Relaxed crystal structures

K4BeP2 (I4/mmm), relaxed in r2SCAN+rVV10:
{"group": "I4/mmm", "cell": {"a": 5.806, "c": 15.026}, "sites": [["K", "4c", 0, 0.5, 0], ["K", "4d", 0, 0.5, 0.25], ["Be", "2a", 0, 0, 0], ["P", "4e", 0, 0, 0.1308]]}

K4BaP2 (R-3m), relaxed in r2SCAN+rVV10:
{"group": "R-3m", "cell": {"a": 5.441, "c": 26.575}, "sites": [["K", "6c", 0, 0, 0.1377], ["K", "6c", 0, 0, 0.395], ["Ba", "3a", 0, 0, 0], ["P", "6c", 0, 0, 0.263]]}

K4BeP2 (C2/m), relaxed in r2SCAN+rVV10:
{"group": "C2/m", "cell": {"a": 6.816, "b": 9.692, "c": 6.176, "beta": 99.64}, "sites": [["K", "8j", 0.3158, 0.1602, 0.7403], ["Be", "2a", 0, 0, 0], ["P", "4i", 0.2405, 0, 0.2302]]}

Rb4BeP2 (C2/m), relaxed in r2SCAN+rVV10:
{"group": "C2/m", "cell": {"a": 6.79, "b": 10.275, "c": 6.527, "beta": 100.09}, "sites": [["Rb", "8j", 0.1939, 0.34, 0.2617], ["Be", "2a", 0, 0, 0], ["P", "4i", 0.2302, 0, 0.2333]]}

Cs4BeP2 (C2/m), relaxed in r2SCAN+rVV10:
{"group": "C2/m", "cell": {"a": 6.825, "b": 11.09, "c": 6.728, "beta": 100.2}, "sites": [["Cs", "8j", 0.1957, 0.34, 0.2612], ["Be", "2a", 0, 0, 0], ["P", "4i", 0.2235, 0, 0.2324]]}
